Relaxed crystal structures

HfN (P63/mmc), relaxed in PBEsol:
{"group": "P6_3/mmc", "cell": {"a": 3.153, "c": 10.606}, "sites": [["Hf", "2a", 0, 0, 0], ["Hf", "2c", "1/3", "2/3", 0.25], ["N", "4f", "1/3", "2/3", 0.6198]]}

HfNbC2 (P63/mmc), relaxed in r2SCAN:
{"group": "P6_3/mmc", "cell": {"a": 3.199, "c": 10.665}, "sites": [["Hf", "2a", 0, 0, 0], ["Nb", "2c", "1/3", "2/3", 0.25], ["C", "4f", "1/3", "2/3", 0.6264]]}

HfN (P63/mmc), relaxed in r2SCAN:
{"group": "P6_3/mmc", "cell": {"a": 3.178, "c": 15.934}, "sites": [["Hf", "4f", "1/3", "2/3", 0.0831], ["Hf", "2b", 0, 0, 0.25], ["N", "2a", 0, 0, 0], ["N", "4f", "1/3", "2/3", 0.6627]]}
